Relaxed structures: P63/mmc CuAlO2(10-10) on I-42d CuInSe2(110)

3 cells of CuAlO2(10-10) on 2 of CuInSe2(110), with [1-210] along [1-10]; the film is strained by +2.8% and −3.7% in the plane and +0.3% along its normal. The learned potential PET-MAD placed the film on the substrate, for up to three pairs of terminations. DFT then relaxed up to 6 Å on each side of the interface, with the rest of the substrate held and the rest of the film rigid, and the same atoms of each slab alone.

The interface (48 Al, 70 Cu, 22 In, 96 O and 44 Se atoms), relaxed in r2SCAN+rVV10:
280
Lattice="4.7131 6.689 0 -9.4933 6.689 0 0 0 56" pbc="T T F"
Se -6.941 7.616 7.274
Se 0.162 7.616 7.274
Se -2.388 4.078 7.441
Se -4.778 10.767 7.441
In -9.012 6.515 8.145
In -1.908 6.515 8.145
Cu -6.826 9.763 8.162
Cu 0.277 9.763 8.162
Cu -6.184 6.815 9.383
Cu 0.919 6.815 9.383
Se -5.91 4.343 9.486
Se 1.193 4.343 9.486
In -1.187 3.265 9.587
In -3.577 9.954 9.587
Se -3.761 7.378 9.718
Se 3.342 7.378 9.718
Se -7.209 7.451 11.486
Se -0.106 7.451 11.486
In -4.744 3.377 11.61
In 2.359 3.377 11.61
Cu -2.399 6.683 11.593
Cu 4.705 6.683 11.593
Se -2.302 4.273 11.744
Se -4.692 10.962 11.744
Se -1.115 0.937 13.534
Se -3.506 7.626 13.534
Cu -1.195 3.345 13.658
In -5.942 6.689 13.658
In 1.161 6.689 13.658
Cu -3.585 10.034 13.658
Se 1.099 4.08 13.781
Se -1.291 10.769 13.781
Se -2.453 4.08 15.58
Se -4.843 10.769 15.58
In 0 0 15.704
Cu -4.747 3.344 15.704
Cu 2.357 3.344 15.704
In -2.39 6.689 15.704
Se -7.057 7.626 15.827
Se 0.046 7.626 15.827
Se -5.862 4.282 17.626
Se 1.241 4.282 17.626
In -1.195 3.345 17.749
Cu -5.942 6.689 17.749
Cu 1.161 6.689 17.749
In -3.585 10.034 17.749
Se -3.648 7.424 17.873
Se 3.455 7.424 17.873
Se -7.199 7.424 19.671
Se -0.096 7.424 19.671
Cu 0 0 19.795
In -4.747 3.344 19.795
In 2.357 3.344 19.795
Cu -2.39 6.689 19.795
Se -2.31 4.282 19.918
Se -4.701 10.971 19.918
Se -1.115 0.937 21.717
Se -3.506 7.626 21.717
Cu -1.195 3.345 21.841
In -5.942 6.689 21.841
In 1.161 6.689 21.841
Cu -3.585 10.034 21.841
Se 1.099 4.08 21.964
Se -1.291 10.769 21.964
Se -2.54 4.111 23.678
Cu -7.057 9.926 23.773
Se -4.805 10.73 23.782
In -4.736 13.317 23.821
Se -0.005 7.692 23.935
Cu -4.859 3.443 24.014
In -2.46 6.731 23.963
Se -7.037 7.558 24.062
In -1.081 3.227 25.637
Se 1.326 4.234 25.667
Cu 1.289 6.618 25.654
Se -5.975 4.397 25.971
Se 3.537 7.344 26.017
Se -3.856 7.495 26.069
In -3.677 10.083 26.07
Cu -6.207 6.814 26.285
Se -0.111 7.359 27.411
Se -2.281 4.367 27.582
Cu -9.09 6.519 27.588
Cu -2.366 6.751 27.79
In 2.299 3.313 27.871
In 0.05 9.898 27.914
Se -4.781 10.977 28.335
Se -7.144 7.492 28.42
Cu -0.38 5.411 28.728
O 0.999 4.232 29.537
O -3.044 7.069 29.63
O -4.294 4.547 29.848
O -1.114 9.097 29.841
O -1.036 2.352 29.927
Cu -2.602 3.442 29.932
O 2.091 6.755 29.922
Cu 0.495 7.819 29.855
Al 0.475 2.894 30.7
Al 2.07 5.162 30.715
Al -4.186 6.209 30.654
Al 3.516 7.454 30.717
Al -2.62 8.43 30.661
Al -0.994 10.622 30.786
O -5.834 5.69 31.429
O -2.693 10.156 31.44
O 0.544 1.184 31.451
O 2.137 3.417 31.517
O 3.709 5.664 31.452
Cu -7.392 6.787 31.493
O -4.287 7.941 31.535
Cu -4.24 11.258 31.516
Cu -5.818 9.019 31.6
O -0.282 3.484 32.319
Cu -1.864 4.542 32.339
O -3.406 5.658 32.291
O 1.262 5.675 32.323
Cu -0.269 6.807 32.328
O -1.84 7.88 32.294
Cu 1.291 9.014 32.311
O 2.843 7.922 32.383
O -0.265 10.111 32.379
Al -0.25 1.764 33.146
Al 2.891 6.221 33.15
Al -3.455 7.354 33.133
Al 1.319 3.992 33.156
Al -5.011 5.129 33.152
Al -1.884 9.57 33.154
Cu -6.601 7.893 33.949
Cu -3.452 12.362 33.936
O 1.338 2.306 33.964
O 2.913 4.542 33.965
O -5.04 6.798 33.965
O 4.487 6.766 33.961
O -3.464 9.034 33.967
Cu -5.02 10.136 33.952
O -1.899 11.265 33.953
O -1.073 2.346 34.784
Cu -2.633 3.44 34.789
O -4.19 4.54 34.781
O 0.495 4.574 34.784
Cu -1.064 5.671 34.78
O -2.622 6.768 34.77
O 2.065 6.8 34.785
Cu 0.509 7.899 34.789
O -1.051 8.994 34.782
Al 0.526 2.883 35.606
Al 2.097 5.112 35.606
Al -4.221 6.227 35.607
Al 3.668 7.342 35.606
Al -2.65 8.456 35.607
Al -1.079 10.686 35.607
O 0.556 1.187 36.429
O 2.127 3.417 36.429
O 3.698 5.647 36.429
O -5.821 5.693 36.429
Cu -7.379 6.786 36.427
O -4.25 7.923 36.429
Cu -5.808 9.015 36.427
O -2.679 10.153 36.429
Cu -4.237 11.245 36.427
O -0.288 3.463 37.247
O -3.405 5.647 37.248
O 1.283 5.693 37.247
O -1.834 7.877 37.248
O 2.854 7.923 37.247
O -0.263 10.106 37.248
Cu -1.847 4.556 37.25
Cu -0.276 6.785 37.25
Cu 1.295 9.015 37.25
Al -0.26 1.768 38.069
Al 1.311 3.997 38.069
Al -5.006 5.112 38.069
Al 2.882 6.227 38.069
Al -3.435 7.341 38.069
Al -1.864 9.571 38.069
O 1.341 2.302 38.891
O 2.912 4.532 38.891
O -5.035 6.808 38.891
O 4.483 6.762 38.891
Cu -6.593 7.901 38.889
O -3.464 9.038 38.891
Cu -5.022 10.13 38.889
O -1.893 11.268 38.891
Cu -3.451 12.36 38.889
O -1.073 2.349 39.709
Cu -2.633 3.441 39.712
O -4.19 4.532 39.71
O 0.497 4.578 39.709
Cu -1.061 5.671 39.712
O -2.619 6.762 39.71
O 2.068 6.808 39.709
Cu 0.51 7.9 39.712
O -1.048 8.992 39.71
Al 0.526 2.883 40.53
Al 2.097 5.112 40.53
Al -4.221 6.227 40.531
Al 3.668 7.342 40.53
Al -2.65 8.456 40.531
Al -1.079 10.686 40.531
O 0.556 1.187 41.353
O 2.127 3.417 41.353
O 3.698 5.647 41.353
O -5.821 5.693 41.353
Cu -7.379 6.786 41.351
O -4.25 7.923 41.353
Cu -5.808 9.015 41.351
O -2.679 10.153 41.353
Cu -4.237 11.245 41.351
O -0.288 3.463 42.171
Cu -1.847 4.556 42.175
O -3.405 5.647 42.172
O 1.283 5.693 42.171
Cu -0.276 6.785 42.175
O -1.834 7.877 42.172
O 2.854 7.923 42.171
Cu 1.295 9.015 42.175
O -0.263 10.106 42.172
Al -0.26 1.768 42.993
Al 1.311 3.997 42.993
Al -5.006 5.112 42.993
Al 2.882 6.227 42.993
Al -3.435 7.341 42.993
Al -1.864 9.571 42.993
O 1.332 2.314 43.813
O 2.903 4.544 43.813
O -5.027 6.795 43.812
O 4.474 6.774 43.813
Cu -6.594 7.901 43.812
O -3.456 9.025 43.812
Cu -5.023 10.13 43.812
O -1.885 11.255 43.812
Cu -3.452 12.36 43.812
O -1.087 2.35 44.656
Cu -2.632 3.44 44.67
O -4.177 4.526 44.657
O 0.484 4.58 44.656
Cu -1.061 5.67 44.67
O -2.606 6.756 44.657
O 2.055 6.81 44.656
Cu 0.51 7.899 44.67
O -1.035 8.985 44.657
Al 0.509 2.893 45.46
Al 2.08 5.123 45.46
Al -4.205 6.214 45.458
Al 3.651 7.353 45.46
Al -2.634 8.444 45.458
Al -1.063 10.674 45.458
O 0.558 1.19 46.22
O 2.129 3.42 46.22
O 3.7 5.649 46.22
O -5.825 5.687 46.219
Cu -7.38 6.784 46.231
O -4.254 7.916 46.219
Cu -5.809 9.014 46.231
O -2.683 10.146 46.219
Cu -4.238 11.244 46.231
Cu -1.848 4.554 47.124
Cu -0.277 6.784 47.124
Cu 1.294 9.013 47.124
O -0.272 3.445 47.231
O -3.422 5.664 47.232
O 1.299 5.675 47.231
O -1.852 7.894 47.232
O 2.87 7.905 47.231
O -0.28 10.123 47.232
Al -0.084 1.644 47.906
Al 1.487 3.873 47.906
Al -5.182 5.236 47.906
Al 3.058 6.103 47.906
Al -3.611 7.466 47.906
Al -2.04 9.695 47.906
O 1.367 2.289 48.719
O 2.938 4.519 48.719
O 4.509 6.749 48.719
O -5.063 6.819 48.718
Cu -6.594 7.899 48.728
O -3.492 9.049 48.718
Cu -5.023 10.129 48.728
O -1.921 11.278 48.718
Cu -3.452 12.359 48.728

The strained slab of P63/mmc CuAlO2(10-10) alone (48 Al, 48 Cu and 96 O atoms), relaxed in r2SCAN+rVV10:
192
Lattice="4.7131 6.689 0 -9.4933 6.689 0 0 0 32" pbc="T T F"
O -1.107 2.362 6.587
Cu -2.638 3.44 6.61
O -4.169 4.519 6.588
O 0.464 4.591 6.588
Cu -1.067 5.67 6.61
O -2.598 6.749 6.588
O 2.036 6.82 6.588
Cu 0.505 7.899 6.61
O -1.027 8.978 6.588
Al 0.34 3.01 7.403
Al 1.911 5.24 7.403
Al -4.045 6.1 7.404
Al 3.482 7.47 7.403
Al -2.473 8.33 7.403
Al -0.903 10.559 7.403
O 0.534 1.205 8.08
O 2.105 3.435 8.08
O -5.81 5.674 8.08
O 3.676 5.665 8.079
O -4.238 7.905 8.08
O -2.668 10.135 8.08
Cu -7.384 6.784 8.204
Cu -5.813 9.014 8.204
Cu -4.243 11.244 8.204
O -0.297 3.459 9.083
Cu -1.852 4.555 9.073
O -3.408 5.651 9.084
O 1.274 5.689 9.083
Cu -0.281 6.785 9.073
O -1.837 7.88 9.084
O 2.845 7.918 9.083
Cu 1.29 9.014 9.073
O -0.266 10.11 9.084
Al -0.245 1.754 9.84
Al 1.326 3.983 9.84
Al -5.031 5.126 9.841
Al 2.897 6.213 9.84
Al -3.46 7.356 9.841
Al -1.889 9.586 9.84
O 1.351 2.297 10.648
O 2.922 4.527 10.648
O -5.056 6.812 10.648
O 4.493 6.757 10.648
Cu -6.599 7.9 10.638
O -3.485 9.043 10.648
Cu -5.028 10.129 10.638
O -1.914 11.272 10.648
Cu -3.457 12.359 10.638
O -1.07 2.336 11.488
Cu -2.638 3.44 11.486
O -4.206 4.545 11.489
O 0.502 4.566 11.488
Cu -1.067 5.67 11.486
O -2.635 6.774 11.489
O 2.072 6.795 11.488
Cu 0.504 7.9 11.486
O -1.064 9.004 11.489
Al 0.521 2.883 12.308
Al 2.092 5.113 12.308
Al -4.226 6.227 12.308
Al 3.663 7.342 12.308
Al -2.655 8.457 12.308
Al -1.084 10.686 12.308
O 0.551 1.188 13.13
O 2.122 3.417 13.13
O 3.693 5.647 13.13
O -5.826 5.694 13.13
Cu -7.384 6.786 13.129
O -4.255 7.923 13.13
Cu -5.813 9.016 13.129
O -2.684 10.153 13.13
Cu -4.242 11.245 13.129
O -0.293 3.464 13.948
O -3.41 5.647 13.949
O 1.278 5.693 13.948
O -1.839 7.877 13.949
O 2.849 7.923 13.948
O -0.268 10.107 13.949
Cu -1.852 4.556 13.952
Cu -0.281 6.786 13.952
Cu 1.29 9.015 13.952
Al -0.265 1.768 14.77
Al 1.306 3.998 14.77
Al -5.011 5.112 14.77
Al 2.877 6.228 14.77
Al -3.44 7.342 14.77
Al -1.869 9.572 14.77
O 1.336 2.303 15.592
O 2.907 4.532 15.592
O -5.04 6.809 15.592
O 4.478 6.762 15.592
Cu -6.599 7.901 15.591
O -3.469 9.038 15.592
Cu -5.028 10.131 15.591
O -1.898 11.268 15.592
Cu -3.457 12.36 15.591
O -1.079 2.349 16.411
Cu -2.638 3.441 16.414
O -4.195 4.533 16.411
O 0.492 4.579 16.411
Cu -1.067 5.671 16.414
O -2.624 6.762 16.411
O 2.063 6.808 16.411
Cu 0.504 7.901 16.414
O -1.053 8.992 16.411
Al 0.521 2.883 17.232
Al 2.092 5.113 17.232
Al -4.226 6.227 17.233
Al 3.663 7.342 17.232
Al -2.655 8.457 17.233
Al -1.084 10.686 17.233
O 0.551 1.188 18.055
O 2.122 3.417 18.055
O 3.693 5.647 18.055
O -5.826 5.694 18.054
Cu -7.384 6.786 18.053
O -4.255 7.923 18.054
Cu -5.813 9.016 18.053
O -2.684 10.153 18.054
Cu -4.242 11.245 18.053
O -0.293 3.464 18.873
Cu -1.852 4.556 18.876
O -3.41 5.647 18.873
O 1.278 5.693 18.873
Cu -0.281 6.786 18.876
O -1.839 7.877 18.873
O 2.849 7.923 18.873
Cu 1.29 9.015 18.876
O -0.268 10.107 18.873
Al -0.265 1.768 19.694
Al 1.306 3.998 19.694
Al -5.011 5.112 19.695
Al 2.877 6.228 19.694
Al -3.44 7.342 19.695
Al -1.869 9.572 19.695
O 1.327 2.315 20.514
O 2.898 4.544 20.514
O -5.032 6.796 20.513
O 4.469 6.774 20.514
Cu -6.599 7.901 20.514
O -3.461 9.025 20.513
Cu -5.028 10.131 20.514
O -1.89 11.255 20.513
Cu -3.457 12.361 20.514
O -1.092 2.351 21.358
Cu -2.637 3.441 21.371
O -4.182 4.526 21.358
O 0.479 4.58 21.358
Cu -1.066 5.67 21.371
O -2.611 6.756 21.358
O 2.05 6.81 21.358
Cu 0.505 7.9 21.371
O -1.04 8.986 21.358
Al 0.503 2.894 22.161
Al 2.075 5.123 22.161
Al -4.211 6.215 22.16
Al 3.646 7.353 22.161
Al -2.639 8.444 22.16
Al -1.068 10.674 22.16
O 0.553 1.19 22.922
O 2.124 3.42 22.922
O 3.695 5.65 22.922
O -5.83 5.687 22.921
Cu -7.385 6.785 22.933
O -4.259 7.917 22.921
Cu -5.814 9.014 22.933
O -2.688 10.147 22.921
Cu -4.243 11.244 22.933
Cu -1.853 4.554 23.825
Cu -0.282 6.784 23.825
Cu 1.289 9.014 23.825
O -0.277 3.446 23.932
O -3.428 5.664 23.933
O 1.294 5.675 23.932
O -1.857 7.894 23.933
O 2.865 7.905 23.932
O -0.286 10.124 23.933
Al -0.089 1.644 24.607
Al 1.482 3.874 24.607
Al -5.188 5.236 24.607
Al 3.053 6.104 24.607
Al -3.616 7.466 24.607
Al -2.045 9.696 24.607
O 1.362 2.29 25.421
O 2.933 4.519 25.421
O 4.504 6.749 25.421
O -5.068 6.82 25.42
Cu -6.599 7.9 25.429
O -3.497 9.049 25.42
Cu -5.028 10.13 25.429
O -1.926 11.279 25.42
Cu -3.457 12.359 25.429
